Relaxed point defects in Ag2MgGeO4 (I-4)

Each is one defect in a periodic cell, named by the atoms that it adds and removes. Nearby atoms may have rearranged, and its site needn't be the most stable one. Unless it was free, the lattice is the bulk crystal's, which may come from another functional.

One Mg vacancy (Ag16Ge8Mg7O32, charge -2), relaxed in r2SCAN:
63
Lattice="-10.1109 0 0 0 -10.1109 0 -5.0554 -5.0554 8.5951" pbc="T T T"
Mg -2.519 -7.566 0.031
Mg -7.602 -2.541 0.036
Ag -10.117 -10.113 0.21
O -8.359 -8.948 1.119
O -3.396 -8.919 1.112
O -6.736 -6.273 1.109
O -1.687 -6.228 1.138
O -8.422 -3.896 1.128
O -3.375 -3.854 1.089
O -6.723 -1.203 1.133
O -1.76 -1.182 1.108
Ag -5.004 -7.513 2.094
Ge -7.621 -5.112 2.115
Ge -2.484 -4.998 2.111
Ag -5.085 -2.595 2.067
Ge -7.51 -10.098 2.177
Ge -2.599 -10.128 2.157
Ag -9.985 -7.924 2.761
Ag -10.236 -2.148 2.771
O -3.82 -10.997 3.121
O -6.284 -9.219 3.125
O -8.804 -5.957 3.137
O -11.411 -4.141 3.122
O -3.672 -5.79 3.174
O -6.428 -4.312 3.167
O -8.602 -10.876 3.301
O -11.595 -9.354 3.26
Ag -2.497 -7.522 4.136
Ag -7.618 -2.618 4.163
Mg -5.05 -10.11 4.337
Mg -5.054 -5.055 4.291
Mg -10.113 -5.05 4.257
Ag -2.613 -12.609 4.432
Ag -7.522 -7.626 4.445
O -10.883 -11.614 5.31
O -9.359 -8.628 5.321
O -5.796 -6.437 5.405
O -4.319 -3.684 5.422
O -5.957 -11.416 5.463
O -4.141 -8.803 5.46
O -11.002 -6.294 5.458
O -9.228 -3.823 5.477
Ag -7.934 -10.238 5.826
Ag -12.269 -9.98 5.835
Ge -10.099 -12.707 6.431
Ge -10.13 -7.513 6.426
Ge -5.112 -12.605 6.481
Ge -4.995 -7.617 6.472
Ag -7.507 -5.098 6.478
Ag -12.699 -5.011 6.477
O -6.219 -8.419 7.447
O -11.307 -13.501 7.478
O -6.269 -13.49 7.491
O -8.941 -11.856 7.479
O -13.998 -11.809 7.46
O -11.29 -8.349 7.483
O -13.96 -6.727 7.491
O -8.912 -6.719 7.463
Ag -10.131 -10.112 8.401
Mg -7.566 -7.6 8.549
Mg -12.657 -12.636 8.567
Ag -5.06 -10.111 8.58
Ag -10.121 -5.069 8.588

One Mg vacancy (Ag16Ge8Mg7O32, charge -1, atomic moments summing to 1 μB), relaxed in r2SCAN:
63
Lattice="-10.1109 0 0 0 -10.1109 0 -5.0554 -5.0554 8.5951" pbc="T T T"
Mg -2.521 -7.554 0.038
Mg -7.595 -2.562 0.038
Ag -10.114 -10.108 0.193
O -8.38 -8.923 1.145
O -3.379 -8.931 1.122
O -6.716 -6.277 1.102
O -3.389 -3.842 1.09
O -6.739 -1.195 1.135
O -1.728 -1.2 1.15
O -1.688 -6.224 1.16
O -8.42 -3.898 1.156
Ag -5.001 -7.519 2.121
Ge -7.626 -5.141 2.114
Ge -2.481 -4.973 2.11
Ag -5.1 -2.598 2.082
Ge -2.609 -10.15 2.169
Ge -7.505 -10.078 2.175
Ag -9.989 -7.986 2.831
Ag -10.255 -2.1 2.857
O -3.818 -11.011 3.146
O -6.292 -9.217 3.147
O -8.824 -6.005 3.113
O -11.401 -4.104 3.114
O -3.663 -5.762 3.185
O -6.453 -4.347 3.194
O -8.608 -10.848 3.325
O -11.616 -9.375 3.316
Ag -2.563 -7.512 4.086
Ag -7.55 -2.592 4.073
Mg -10.109 -5.054 4.238
Mg -5.055 -5.055 4.307
Mg -5.053 -10.114 4.353
Ag -12.73 -12.653 4.478
Ag -7.511 -7.564 4.477
O -10.843 -11.62 5.254
O -9.375 -8.615 5.271
O -5.775 -6.45 5.416
O -11.01 -6.299 5.433
O -9.205 -3.814 5.437
O -4.337 -3.669 5.428
O -5.995 -11.407 5.477
O -4.109 -8.816 5.47
Ag -12.206 -9.969 5.738
Ag -7.986 -10.241 5.758
Ge -10.073 -12.717 6.41
Ge -10.145 -7.507 6.411
Ge -5.13 -12.593 6.491
Ge -4.979 -7.633 6.482
Ag -7.519 -5.097 6.498
Ag -12.699 -5.02 6.491
O -13.997 -11.794 7.446
O -8.923 -11.84 7.446
O -11.307 -8.38 7.439
O -6.224 -8.435 7.434
O -11.3 -13.481 7.452
O -6.271 -13.493 7.506
O -13.958 -6.732 7.508
O -8.923 -6.74 7.459
Ag -10.12 -10.111 8.376
Mg -12.66 -12.629 8.557
Ag -5.055 -10.108 8.594
Mg -7.553 -7.598 8.551
Ag -10.124 -5.06 8.577

One Ge vacancy (Ag16Ge7Mg8O32, charge -4), loosely relaxed in r2SCAN:
63
Lattice="-10.1109 0 0 0 -10.1109 0 -5.0554 -5.0554 8.5951" pbc="T T T"
Mg -7.558 -7.67 0.179
Mg -2.564 -7.485 0.169
O -3.097 -3.885 0.898
O -7.001 -1.177 0.921
O -8.482 -3.856 1.131
O -1.638 -1.204 1.093
O -8.597 -8.919 1.242
O -1.508 -6.252 1.237
O -3.254 -8.878 1.293
O -6.864 -6.29 1.311
Ag -5.042 -2.527 1.755
Ge -7.654 -10.157 2.119
Ge -2.448 -5.007 2.107
Ag -10.113 -2.511 2.097
Ge -2.495 -10.189 2.169
Ag -5.053 -7.582 2.205
Ge -7.612 -4.982 2.197
Ag -10.122 -7.585 2.517
O -6.352 -9.411 3.017
O -3.754 -5.745 3.003
O -3.723 -11.141 3.05
O -6.377 -4.028 3.066
O -8.789 -11.028 3.171
O -11.423 -4.128 3.156
O -11.461 -9.547 3.357
O -8.75 -5.627 3.392
Mg -4.956 -10.103 4.131
Mg -5.135 -5.061 4.14
Ag -7.619 -12.694 4.399
Ag -12.608 -12.596 4.401
Mg -10.078 -10.314 4.49
Mg -10.144 -4.839 4.492
Ag -11.717 -7.805 4.866
Ag -8.547 -7.391 4.852
O -4.121 -8.698 5.116
O -5.966 -6.475 5.11
O -5.668 -11.392 5.391
O -4.43 -3.78 5.415
O -11.02 -11.575 5.63
O -9.222 -3.566 5.632
O -9.159 -9.218 5.735
O -11.06 -5.961 5.707
Ag -7.413 -10.28 5.996
Ag -12.792 -4.892 6.011
Ge -5.048 -7.586 6.121
Ge -5.055 -12.634 6.469
Ge -10.12 -12.627 6.76
Ag -12.81 -10.267 6.885
Ag -7.407 -4.891 6.889
O -8.49 -6.627 7.121
O -11.728 -8.532 7.162
O -6.113 -8.482 7.239
O -14.107 -6.699 7.259
O -6.316 -13.256 7.518
O -13.923 -12.003 7.535
O -11.232 -13.559 7.76
O -9.016 -11.698 7.774
Ag -9.915 -9.195 8.025
Ag -10.322 -5.978 8.008
Mg -12.831 -7.623 8.401
Mg -7.397 -7.552 8.362
Ag -5.113 -10.047 8.51
Ag -15.098 -5.108 8.506

One Ge vacancy (Ag16Ge7Mg8O32, charge -3, atomic moments summing to 1 μB), loosely relaxed in r2SCAN:
63
Lattice="-10.1109 0 0 0 -10.1109 0 -5.0554 -5.0554 8.5951" pbc="T T T"
Mg -7.556 -7.675 0.173
Mg -2.555 -7.501 0.157
O -3.122 -3.885 0.881
O -6.988 -1.177 0.926
O -8.478 -3.881 1.121
O -1.642 -1.184 1.104
O -1.514 -6.257 1.237
O -8.594 -8.916 1.258
O -3.263 -8.879 1.288
O -6.849 -6.293 1.296
Ag -5.057 -2.506 1.792
Ge -7.646 -10.158 2.128
Ge -2.466 -5.007 2.093
Ag -10.104 -2.513 2.064
Ge -2.505 -10.175 2.183
Ag -5.056 -7.588 2.205
Ge -7.604 -5.001 2.195
Ag -10.127 -7.585 2.505
O -6.362 -9.406 3.044
O -3.753 -5.754 3.007
O -3.731 -11.131 3.062
O -11.446 -4.111 3.135
O -6.381 -4.037 3.067
O -8.777 -11.046 3.175
O -11.473 -9.525 3.381
O -8.746 -5.657 3.394
Mg -5.126 -5.058 4.146
Mg -4.968 -10.104 4.156
Ag -7.609 -12.706 4.422
Ag -12.602 -12.585 4.406
Mg -10.156 -4.818 4.441
Mg -10.075 -10.337 4.468
Ag -11.667 -7.814 4.894
Ag -8.6 -7.368 4.894
O -4.107 -8.705 5.142
O -5.973 -6.464 5.129
O -5.692 -11.4 5.407
O -4.403 -3.771 5.409
O -11.015 -11.566 5.637
O -9.234 -3.588 5.621
O -9.162 -9.198 5.698
O -11.056 -5.976 5.654
Ag -7.44 -10.305 6.082
Ge -5.045 -7.581 6.128
Ag -12.774 -4.879 6.073
Ge -5.048 -12.64 6.473
Ge -10.117 -12.637 6.75
Ag -12.825 -10.239 6.835
Ag -7.387 -4.923 6.824
O -11.709 -8.495 7.14
O -8.512 -6.658 7.112
O -6.119 -8.474 7.241
O -14.095 -6.695 7.259
O -6.298 -13.296 7.521
O -13.918 -11.985 7.533
O -11.231 -13.579 7.744
O -8.991 -11.703 7.735
Ag -9.909 -9.121 8.025
Ag -10.33 -5.975 7.997
Mg -12.839 -7.624 8.413
Mg -7.381 -7.54 8.38
Ag -5.131 -10.049 8.504
Ag -15.088 -5.11 8.511

One interstitial O atom (Ag16Ge8Mg8O33, charge -2), loosely relaxed in r2SCAN:
65
Lattice="-10.1109 0 0 0 -10.1109 0 -5.0554 -5.0554 8.5951" pbc="T T T"
Ag -5.071 -4.901 0.007
Ag -10.147 -5.035 0.125
Mg -2.458 -2.53 0.107
Mg -2.71 -7.353 0.256
O -3.261 -9.061 1.046
O -8.412 -8.964 1.004
O -6.919 -6.239 0.995
O -6.743 -1.196 1.023
O -8.4 -3.788 1.11
O -1.53 -1.194 1.159
O -3.976 -6.205 1.386
O -1.464 -6.24 1.353
O -3.228 -3.678 1.418
Ag -5.077 -2.52 1.927
Ge -7.589 -10.134 2.042
Ge -2.463 -10.171 2.149
Ag -9.977 -7.638 2.121
Ge -7.596 -5.045 2.073
Ag -5.22 -7.652 2.286
Ge -2.648 -5.17 2.261
Ag -10.113 -2.598 2.372
O -8.737 -10.934 3.118
O -6.383 -9.328 3.078
O -6.362 -4.264 3.088
O -3.672 -10.965 3.185
O -11.423 -9.318 3.211
O -8.729 -5.85 3.177
O -11.401 -4.23 3.16
O -3.371 -5.648 3.875
Ag -2.5 -7.654 4.065
Ag -7.602 -7.592 4.175
Ag -7.556 -2.621 4.23
Mg -10.04 -10.12 4.298
Mg -5.063 -10.143 4.257
Mg -10.121 -5.1 4.272
Ag -2.605 -2.688 4.267
Mg -5.132 -5.051 4.354
O -10.942 -11.47 5.346
O -6.037 -11.36 5.405
O -9.21 -8.771 5.409
O -4.289 -8.789 5.405
O -9.267 -3.765 5.386
O -10.88 -6.414 5.466
O -6.005 -6.4 5.454
O -4.475 -3.632 5.494
Ag -12.638 -10.113 6.246
Ag -12.657 -4.955 6.157
Ge -10.093 -12.648 6.367
Ge -5.088 -7.577 6.415
Ge -5.22 -12.499 6.495
Ge -10.035 -7.596 6.452
Ag -7.598 -4.921 6.675
Ag -7.601 -10.056 6.777
O -8.838 -11.84 7.28
O -11.311 -13.47 7.376
O -14.019 -11.699 7.383
O -11.263 -8.458 7.421
O -13.986 -6.725 7.389
O -6.233 -8.396 7.495
O -8.867 -6.799 7.527
O -6.34 -13.249 7.646
Ag -5.156 -5.004 8.339
Mg -12.696 -12.634 8.457
Mg -12.646 -7.588 8.49
Ag -10.066 -15.079 8.554

One interstitial O atom (Ag16Ge8Mg8O33, charge -1, atomic moments summing to 0.9 μB), loosely relaxed in r2SCAN:
65
Lattice="-10.1109 0 0 0 -10.1109 0 -5.0554 -5.0554 8.5951" pbc="T T T"
Ag -10.153 -5.043 0.143
Ag -5.028 -4.9 0.126
Mg -2.461 -2.526 0.075
Mg -2.716 -7.379 0.225
O -8.382 -8.927 1.013
O -6.827 -6.17 0.963
O -6.726 -1.179 1.011
O -3.33 -9.017 1.117
O -8.391 -3.783 1.099
O -1.588 -1.19 1.155
O -3.307 -3.778 1.273
O -1.51 -6.261 1.351
O -4.029 -6.218 1.393
Ge -7.576 -10.125 2.035
Ag -9.992 -7.656 2.051
Ge -7.586 -5.026 2.072
Ag -5.079 -2.468 2.052
Ge -2.491 -10.163 2.162
Ag -5.185 -7.703 2.317
Ge -2.633 -5.16 2.26
Ag -10.091 -2.575 2.318
O -8.738 -10.925 3.095
O -6.383 -9.33 3.1
O -8.737 -5.845 3.139
O -6.339 -4.258 3.084
O -11.429 -4.184 3.125
O -3.685 -10.982 3.199
O -11.439 -9.313 3.208
O -3.388 -5.66 3.834
Ag -2.507 -7.657 4.085
Ag -7.62 -7.577 4.186
Mg -10.136 -5.085 4.249
Ag -7.575 -2.606 4.215
Mg -5.077 -10.165 4.284
Mg -10.041 -10.112 4.278
Ag -2.618 -2.679 4.328
Mg -5.132 -5.045 4.378
O -10.945 -11.457 5.335
O -6.029 -11.407 5.413
O -9.211 -8.778 5.408
O -4.283 -8.798 5.402
O -5.998 -6.416 5.449
O -9.272 -3.751 5.378
O -10.892 -6.423 5.458
O -4.442 -3.664 5.542
Ag -12.643 -10.115 6.204
Ag -12.64 -4.969 6.188
Ge -10.093 -12.63 6.359
Ge -10.038 -7.604 6.446
Ge -5.078 -7.586 6.417
Ge -5.209 -12.525 6.522
Ag -7.567 -10.06 6.727
Ag -7.593 -4.941 6.652
O -8.88 -11.781 7.309
O -11.299 -13.445 7.382
O -14.028 -11.693 7.412
O -13.969 -6.735 7.384
O -11.202 -8.502 7.479
O -6.221 -8.408 7.498
O -8.871 -6.797 7.511
O -6.355 -13.28 7.648
Ag -5.134 -5.027 8.365
Ag -10.055 -15.085 8.501
Mg -12.668 -12.598 8.465
Mg -12.622 -7.583 8.487

One interstitial Ag atom (Ag17Ge8Mg8O32, charge +1), loosely relaxed in r2SCAN:
65
Lattice="-10.1109 0 0 0 -10.1109 0 -5.0554 -5.0554 8.5951" pbc="T T T"
Mg -2.416 -7.517 0.134
Mg -7.684 -7.653 0.188
O -3.248 -3.802 1.015
O -1.699 -1.189 1.003
O -3.254 -8.953 1.121
O -6.95 -6.118 1.076
O -8.465 -3.751 1.056
O -1.548 -6.146 1.225
O -6.845 -1.193 1.205
O -8.507 -8.955 1.38
Ag -4.982 -6.122 1.765
Ag -10.114 -2.417 1.808
Ag -5.015 -2.555 1.873
Ge -2.492 -10.21 2.135
Ag -5.118 -8.698 2.073
Ge -7.678 -4.894 2.141
Ge -2.331 -4.836 2.131
Ge -7.727 -10.243 2.322
Ag -10.145 -7.555 2.459
O -3.739 -11.028 3.11
O -6.392 -4.114 3.105
O -11.458 -9.42 3.22
O -8.814 -5.696 3.224
O -3.524 -5.613 3.226
O -11.361 -3.928 3.18
O -8.851 -11.144 3.331
O -6.561 -9.464 3.44
Ag -2.587 -7.585 4.011
Ag -7.633 -7.466 4.17
Mg -10.144 -4.87 4.346
Mg -5.022 -4.889 4.294
Mg -5.007 -10.257 4.391
Mg -10.178 -10.237 4.404
Ag -7.592 -12.746 4.527
Ag -12.62 -12.542 4.519
O -5.819 -6.377 5.229
O -4.147 -8.788 5.328
O -9.333 -8.74 5.312
O -11.034 -6.329 5.267
O -4.205 -3.667 5.517
O -5.906 -11.47 5.575
O -10.955 -11.446 5.704
O -9.322 -3.727 5.666
Ag -7.612 -10.055 6.259
Ge -5 -7.551 6.273
Ge -10.149 -7.483 6.264
Ag -7.436 -5.03 6.293
Ag -12.559 -4.95 6.508
Ge -5.064 -12.659 6.585
Ag -12.757 -10.115 6.595
Ge -10.123 -12.656 6.704
O -6.23 -8.35 7.269
O -13.942 -6.708 7.306
O -8.896 -6.691 7.254
O -11.299 -8.27 7.379
O -6.241 -13.522 7.578
O -14.009 -11.837 7.623
O -11.292 -13.494 7.746
O -8.914 -11.797 7.687
Ag -9.936 -9.858 8.01
Ag -5.101 -9.983 8.421
Mg -7.56 -7.528 8.402
Mg -12.663 -7.5 8.521
Ag -10.195 -5.339 8.479
Ag -15.025 -5.091 8.55

One interstitial Mg atom (Ag16Ge8Mg9O32, charge +2), loosely relaxed in r2SCAN:
65
Lattice="-10.1109 0 0 0 -10.1109 0 -5.0554 -5.0554 8.5951" pbc="T T T"
Mg -7.584 -7.66 0.103
Ag -10.119 -0.07 0.063
Ag -4.975 -0.134 0.105
Mg -2.432 -7.557 0.172
O -3.387 -4.018 1.031
O -8.352 -3.861 0.999
O -6.649 -6.265 1.147
O -1.785 -1.27 1.13
O -6.802 -1.174 1.1
O -3.293 -8.934 1.239
O -8.47 -8.931 1.284
O -1.496 -6.222 1.261
Mg -4.915 -5.298 1.49
Ag -10.081 -2.521 1.805
Ag -5.148 -8.101 2.144
Ge -7.582 -5.02 2.066
Ge -7.668 -10.213 2.209
Ge -2.507 -10.195 2.22
Ge -2.335 -4.954 2.161
Ag -5.111 -2.302 2.286
Ag -10.094 -7.627 2.402
O -6.119 -4.3 2.844
O -3.709 -5.776 3.017
O -8.796 -11.147 3.203
O -8.695 -5.706 3.222
O -11.408 -4.009 3.207
O -3.711 -10.992 3.259
O -6.509 -9.45 3.335
O -11.451 -9.403 3.276
Ag -2.608 -7.565 4.097
Ag -7.576 -7.538 4.08
Mg -10.087 -10.244 4.337
Mg -4.987 -5.005 4.328
Mg -10.048 -4.855 4.314
Mg -5.046 -10.171 4.4
Ag -7.493 -2.584 4.386
Ag -12.594 -12.565 4.617
O -10.959 -6.306 5.214
O -9.297 -8.733 5.32
O -5.875 -6.399 5.304
O -4.206 -8.741 5.395
O -4.255 -3.667 5.477
O -10.815 -11.511 5.626
O -5.911 -11.451 5.578
O -9.158 -3.714 5.62
Ag -7.532 -9.964 6.202
Ge -10.105 -7.437 6.255
Ag -7.419 -5.058 6.329
Ag -12.601 -5.03 6.345
Ag -12.781 -10.148 6.445
Ge -5.052 -7.537 6.389
Ge -5.061 -12.651 6.585
Ge -10.069 -12.745 6.68
O -11.309 -8.278 7.285
O -8.921 -6.693 7.337
O -6.257 -8.341 7.415
O -13.978 -6.673 7.381
Ag -10.078 -9.979 7.547
O -11.311 -13.607 7.589
O -6.238 -13.488 7.594
O -13.956 -11.829 7.583
O -9.066 -11.844 7.881
Ag -5.113 -10.033 8.432
Mg -7.68 -7.609 8.53
Mg -12.63 -7.52 8.484

One interstitial Ge atom (Ag16Ge9Mg8O32, charge +4), loosely relaxed in r2SCAN:
65
Lattice="-10.1109 0 0 0 -10.1109 0 -5.0554 -5.0554 8.5951" pbc="T T T"
Mg -7.724 -7.514 0.052
Mg -7.748 -2.492 0.068
Ag -5.147 -5.687 0.164
Ag -5.162 -10.015 0.383
Ge -4.689 -2.784 0.665
O -3.21 -3.892 0.798
O -3.27 -9.019 0.95
O -1.588 -6.265 1.01
O -6.938 -1.032 1.048
O -1.532 -1.235 1.103
O -8.6 -8.797 1.23
O -6.943 -6.165 1.213
O -8.574 -3.786 1.223
Ge -2.448 -10.153 2.033
Ge -2.478 -5.105 1.987
Ge -7.711 -10.004 2.175
Ag -5.047 -7.687 2.195
Ge -7.721 -4.957 2.232
Ag -10.148 -7.515 2.366
Ag -10.15 -2.507 2.451
O -3.802 -5.873 2.861
Ag -5.267 -2.341 2.941
O -3.691 -10.942 3.078
O -11.473 -9.288 3.135
O -11.524 -4.273 3.115
O -8.809 -10.881 3.248
O -6.437 -9.236 3.159
O -6.469 -4.125 3.231
O -8.841 -5.819 3.302
Ag -12.5 -7.422 4.069
Mg -4.982 -9.969 4.225
Mg -5.006 -5.098 4.166
Ag -12.522 -12.617 4.278
Ag -7.692 -7.586 4.29
Ag -7.902 -12.602 4.421
Mg -10.188 -10.104 4.362
Mg -10.273 -5.077 4.393
O -5.749 -11.587 5.055
O -3.978 -8.677 5.238
O -5.865 -6.428 5.271
O -4.111 -3.774 5.262
O -10.96 -11.462 5.523
O -9.329 -8.804 5.541
O -11.027 -6.405 5.649
O -9.385 -3.825 5.576
Ag -7.509 -5.045 6.076
Ag -7.48 -10.262 6.218
Ge -4.931 -7.575 6.247
Ge -4.984 -12.704 6.255
Ag -12.694 -10.155 6.254
Ge -10.141 -12.664 6.547
Ge -10.11 -7.601 6.515
Ag -12.663 -4.921 6.755
O -6.114 -8.565 7.13
O -6.236 -13.493 7.216
O -13.982 -11.827 7.313
O -8.839 -11.786 7.403
O -13.964 -6.739 7.366
O -11.299 -13.416 7.664
O -8.929 -6.976 7.791
O -11.028 -8.324 7.972
Ag -5.024 -15.072 8.441
Ag -15.055 -10.124 8.437
Mg -7.116 -7.594 8.41
Mg -7.467 -12.687 8.474

One interstitial Ge atom (Ag16Ge9Mg8O32, charge +2), loosely relaxed in r2SCAN:
65
Lattice="-10.1109 0 0 0 -10.1109 0 -5.0554 -5.0554 8.5951" pbc="T T T"
Mg -7.701 -7.541 0.049
Ag -5.14 -5.757 0.15
Ag -5.16 -9.99 0.24
Mg -7.755 -2.472 0.164
Ge -4.819 -3.259 0.675
O -3.05 -3.919 0.776
O -3.238 -8.942 0.927
O -1.54 -6.297 0.945
O -1.545 -1.167 1.068
O -8.501 -8.841 1.218
O -6.936 -6.187 1.219
O -6.862 -1.092 1.198
O -8.551 -3.819 1.305
Ge -2.39 -5.132 1.945
Ge -2.451 -10.088 2.024
Ge -7.627 -9.983 2.24
Ag -4.962 -7.744 2.191
Ge -7.731 -5.039 2.304
Ag -10.146 -2.439 2.333
Ag -10.157 -7.554 2.359
O -3.773 -5.849 2.791
Ag -5.397 -2.282 2.828
O -3.693 -10.855 3.03
O -11.463 -9.267 3.143
O -11.485 -4.3 3.112
O -6.383 -9.172 3.227
O -8.762 -10.802 3.322
O -8.873 -5.939 3.312
O -6.571 -4.271 3.406
Ag -2.473 -7.422 4.074
Mg -4.945 -5.064 4.13
Ag -2.468 -2.46 4.06
Ag -7.865 -12.598 4.31
Mg -4.908 -9.96 4.264
Mg -10.206 -10.077 4.364
Mg -10.251 -5.102 4.37
Ag -7.653 -7.603 4.545
O -5.738 -11.493 5.133
O -4.077 -3.733 5.245
O -5.734 -6.425 5.255
O -10.994 -11.498 5.419
O -3.937 -8.709 5.362
O -9.402 -8.759 5.546
O -9.358 -3.832 5.527
O -11.065 -6.345 5.628
Ag -7.446 -5.039 5.971
Ge -4.966 -12.667 6.23
Ag -7.466 -10.195 6.216
Ge -4.887 -7.561 6.316
Ge -10.148 -12.659 6.45
Ge -10.265 -7.601 6.525
Ag -12.585 -10.129 6.649
Ag -12.702 -4.913 6.671
O -6.222 -13.499 7.162
O -6.156 -8.457 7.175
O -13.982 -11.841 7.349
O -8.854 -11.781 7.339
O -13.989 -6.711 7.486
O -11.292 -13.363 7.603
O -11.34 -8.427 7.718
O -9.162 -7.124 7.915
Mg -7.452 -12.67 8.396
Ag -15.047 -10.054 8.43
Mg -7.252 -7.494 8.395
Ag -5.008 -14.98 8.486

One interstitial Ge atom (Ag16Ge9Mg8O32, charge +3, atomic moments summing to 0.9 μB), loosely relaxed in r2SCAN:
65
Lattice="-10.1109 0 0 0 -10.1109 0 -5.0554 -5.0554 8.5951" pbc="T T T"
Mg -7.717 -7.52 0.055
Ag -5.141 -5.645 0.149
Mg -7.73 -2.49 0.096
Ag -5.156 -9.989 0.333
Ge -4.712 -2.803 0.679
O -3.2 -3.915 0.756
O -3.251 -8.995 0.956
O -1.597 -6.261 0.987
O -1.551 -1.231 1.1
O -6.908 -1.047 1.085
O -8.572 -8.817 1.217
O -6.934 -6.173 1.215
O -8.544 -3.792 1.251
Ge -2.444 -10.137 2.042
Ge -2.479 -5.1 1.964
Ge -7.679 -9.999 2.185
Ag -5.03 -7.686 2.16
Ag -10.156 -7.525 2.343
Ge -7.723 -4.991 2.258
Ag -10.141 -2.488 2.41
O -3.809 -5.857 2.844
Ag -5.315 -2.349 2.961
O -3.684 -10.903 3.084
O -11.455 -9.289 3.14
O -11.538 -4.274 3.108
O -6.419 -9.204 3.165
O -8.776 -10.86 3.272
O -8.869 -5.849 3.298
O -6.512 -4.193 3.31
Ag -2.415 -7.416 4.048
Mg -4.973 -9.959 4.226
Mg -4.994 -5.103 4.177
Ag -12.549 -2.48 4.216
Ag -7.899 -12.609 4.402
Mg -10.175 -10.1 4.357
Ag -7.698 -7.588 4.353
Mg -10.289 -5.085 4.376
O -5.745 -11.547 5.095
O -3.965 -8.691 5.267
O -5.829 -6.438 5.288
O -4.116 -3.757 5.26
O -10.959 -11.471 5.491
O -9.341 -8.813 5.557
O -11.033 -6.412 5.63
O -9.395 -3.834 5.557
Ag -7.512 -5.065 6.063
Ag -7.481 -10.253 6.227
Ge -4.989 -12.692 6.26
Ag -12.686 -10.183 6.257
Ge -4.913 -7.586 6.276
Ge -10.148 -12.668 6.525
Ge -10.126 -7.6 6.517
Ag -12.677 -4.919 6.718
O -6.242 -13.499 7.206
O -6.105 -8.561 7.157
O -13.99 -11.834 7.335
O -8.85 -11.8 7.391
O -13.956 -6.75 7.402
O -11.313 -13.396 7.639
O -8.951 -6.972 7.791
O -11.053 -8.333 7.944
Mg -7.141 -7.586 8.404
Ag -5.024 -15.065 8.453
Mg -7.468 -12.683 8.458
Ag -15.028 -10.113 8.475

O in place of one Ag atom (Ag15Ge8Mg8O33, charge +1), loosely relaxed in r2SCAN:
64
Lattice="-10.1109 0 0 0 -10.1109 0 -5.0554 -5.0554 8.5951" pbc="T T T"
Ag -9.996 -10.125 0.144
Mg -2.451 -7.729 0.215
Mg -7.623 -7.575 0.185
O -3.289 -3.787 1.036
O -1.711 -6.047 1.135
O -8.365 -3.874 1.082
O -6.802 -1.245 1.124
O -1.719 -1.203 1.091
O -3.478 -9.047 1.24
O -6.684 -6.201 1.228
O -8.399 -8.971 1.261
Ag -5.064 -2.533 1.745
Ag -10.062 -2.516 1.868
Ag -5.147 -7.686 2.047
O -1.298 -7.17 2.033
Ge -2.656 -10.301 2.205
Ge -7.619 -10.223 2.219
Ge -7.494 -4.943 2.203
Ge -2.507 -4.785 2.243
O -6.277 -4.032 3.122
O -3.843 -11.205 3.165
O -8.812 -11.084 3.213
O -3.61 -5.757 3.229
O -11.38 -4.019 3.204
O -6.447 -9.422 3.301
O -11.741 -9.519 3.434
O -8.576 -5.707 3.366
Ag -2.603 -7.635 3.732
Ag -7.602 -7.602 3.844
Mg -10.126 -10.161 4.313
Mg -10.108 -5.025 4.31
Mg -5.025 -4.925 4.306
Mg -5.026 -10.2 4.361
Ag -7.581 -12.67 4.484
Ag -12.602 -12.515 4.62
O -4.081 -8.647 5.207
O -9.23 -8.747 5.3
O -11.029 -6.421 5.3
O -5.894 -6.364 5.276
O -4.186 -3.687 5.542
O -10.852 -11.421 5.622
O -5.874 -11.429 5.605
O -9.316 -3.742 5.576
Ge -10.119 -7.571 6.29
Ge -5.004 -7.523 6.276
Ag -7.513 -5.019 6.251
Ag -7.736 -10.172 6.39
Ag -12.708 -10.139 6.49
Ag -12.513 -5.029 6.48
Ge -10.071 -12.65 6.641
Ge -5.056 -12.66 6.593
O -6.198 -8.4 7.273
O -8.92 -6.73 7.312
O -11.282 -8.414 7.354
O -13.98 -6.725 7.378
O -6.222 -13.555 7.578
O -11.307 -13.439 7.643
O -13.996 -11.797 7.621
O -8.854 -11.886 7.688
Ag -5.007 -9.955 8.381
Mg -7.536 -7.534 8.407
Ag -10.139 -10.069 8.474
Mg -12.637 -7.59 8.489
Ag -10.16 -5.187 8.493

O in place of one Ag atom (Ag15Ge8Mg8O33, charge -1), relaxed in r2SCAN:
64
Lattice="-10.1109 0 0 0 -10.1109 0 -5.0554 -5.0554 8.5951" pbc="T T T"
Ag -10.134 -5.131 0.049
Ag -4.976 -5.043 0.11
Mg -2.429 -2.505 0.22
O -1.811 -0.621 0.343
O -8.393 -8.891 0.951
O -6.788 -6.229 1.106
O -8.308 -3.854 1.146
O -6.689 -1.15 1.058
O -3.395 -8.806 1.153
O -1.697 -6.242 1.246
O -3.345 -3.909 1.271
Ag -10.008 -7.617 1.907
Ag -5.069 -7.52 1.942
Ag -9.936 -2.693 1.909
Ge -2.415 -10.121 1.965
Ge -7.59 -10.04 2.008
Ge -7.565 -5.08 2.203
Ag -5.148 -2.527 2.173
Ge -2.568 -5.13 2.314
O -1.7 -1.795 2.259
O -3.763 -10.782 3.046
O -11.409 -9.214 3.022
O -8.728 -10.902 3.051
O -6.44 -9.175 3.056
O -8.794 -5.878 3.189
O -6.379 -4.262 3.234
O -3.783 -5.981 3.279
O -11.589 -4.312 3.461
Ag -2.737 -2.502 3.891
Mg -10.11 -10.125 4.148
Ag -7.655 -12.571 4.19
Mg -5.095 -9.96 4.189
Ag -12.568 -7.695 4.357
Ag -7.508 -7.568 4.385
Mg -10.079 -5.09 4.416
Mg -5.059 -5.06 4.42
O -10.904 -11.496 5.285
O -5.886 -11.362 5.271
O -4.14 -3.54 5.287
O -9.265 -8.833 5.369
O -4.315 -8.71 5.435
O -10.903 -6.455 5.509
O -9.15 -3.767 5.525
O -5.949 -6.32 5.592
Ag -12.597 -10.084 6.125
Ge -5.053 -12.515 6.337
Ge -10.066 -12.603 6.384
Ag -7.499 -10.028 6.404
Ge -10.069 -7.689 6.466
Ge -5.057 -7.525 6.547
Ag -12.638 -5.055 6.685
Ag -7.63 -4.976 7.011
O -6.263 -13.284 7.348
O -13.964 -11.664 7.34
O -11.303 -13.407 7.375
O -8.922 -11.739 7.436
O -11.271 -8.556 7.448
O -13.87 -6.763 7.451
O -6.182 -8.408 7.611
O -8.906 -6.918 7.559
Mg -12.66 -12.56 8.479
Ag -10.075 -15.097 8.564
Mg -7.567 -12.557 8.59
Mg -12.546 -7.601 8.551
